Relaxed point defects in AgCdSb2O7 (Imma)

Each is one defect in a periodic cell, named by the atoms that it adds and removes. Nearby atoms may have rearranged, and its site needn't be the most stable one. Unless it was free, the lattice is the bulk crystal's, which may come from another functional.

One O vacancy (Ag8Cd8O55Sb16, net moment 0.4 μB), relaxed in r2SCAN:
87
Lattice="7.2522 0 -7.2564 -14.5044 0 0 0 10.3101 0" pbc="T T T"
Ag -7.252 0.042 -7.1
Ag 0 0.058 -7.145
Sb -3.659 10.202 -7.108
Sb 3.659 10.202 -7.108
O -2.192 3.708 -7.011
O 2.192 3.708 -7.011
O -5.119 3.871 -6.842
O 5.119 3.871 -6.842
O -2.147 1.055 -6.652
O 2.147 1.055 -6.652
O -5.123 1.131 -6.631
O 5.123 1.131 -6.631
O 0 2.498 -6.16
O -7.252 2.602 -6.062
O -3.556 6.097 -5.678
O 3.556 6.097 -5.678
O -7.252 6.29 -5.745
O 0 6.295 -5.502
Cd -5.373 7.755 -5.525
Cd 5.373 7.755 -5.525
Sb -9.066 2.612 -5.379
Sb -5.439 2.612 -5.379
Sb -1.811 2.572 -5.446
Sb 1.811 2.572 -5.446
Cd -1.772 7.735 -5.427
Cd 1.772 7.735 -5.427
O -3.655 9.259 -5.343
O 3.655 9.259 -5.343
O 0 9.421 -5.256
O -7.252 9.404 -5.192
O -3.624 2.663 -4.708
O 3.624 2.663 -4.708
O -1.482 4.102 -4.307
O 1.482 4.102 -4.307
O -8.658 4.073 -4.015
O -5.847 4.073 -4.015
Sb -7.252 5.424 -4.045
O -8.734 1.384 -3.891
O -5.771 1.384 -3.891
O -1.456 1.391 -3.917
O 1.456 1.391 -3.917
Sb 0 5.279 -3.812
Ag -3.58 5.128 -3.731
Ag 3.58 5.128 -3.731
Sb -7.252 0.12 -3.476
Sb 0 0.096 -3.519
O -8.651 6.65 -3.451
O -5.853 6.65 -3.451
Ag -10.888 10.256 -3.497
Ag -3.616 10.256 -3.497
O -1.475 6.505 -3.306
O 1.475 6.505 -3.306
O -1.503 9.225 -3.053
O 1.503 9.225 -3.053
O -8.758 9.32 -2.9
O -5.746 9.32 -2.9
O -10.866 7.771 -2.53
O -3.639 7.771 -2.53
O 0 4.188 -2.086
O -10.964 4.024 -1.865
O -3.54 4.024 -1.865
Cd -1.77 2.562 -1.801
Cd 1.77 2.562 -1.801
Sb -9.06 7.731 -1.81
Sb -5.444 7.731 -1.81
Sb -1.819 7.735 -1.828
Sb 1.819 7.735 -1.828
O 0 1.043 -1.73
O -7.252 1.178 -1.726
Cd -9.248 2.392 -1.736
Cd -5.256 2.392 -1.736
O -10.941 0.864 -1.603
O -3.563 0.864 -1.603
O -7.252 7.714 -1.105
O 0 7.685 -1.148
O -9.329 6.085 -0.807
O -5.175 6.085 -0.807
O -12.351 6.258 -0.6
O -2.154 6.258 -0.6
Ag 0 5.185 -0.28
O -12.382 8.957 -0.299
O -2.122 8.957 -0.299
Ag -7.252 5.021 -0.196
O -9.507 8.836 -0.243
O -4.998 8.836 -0.243
Sb -10.865 5.057 -0.129
Sb -3.64 5.057 -0.129
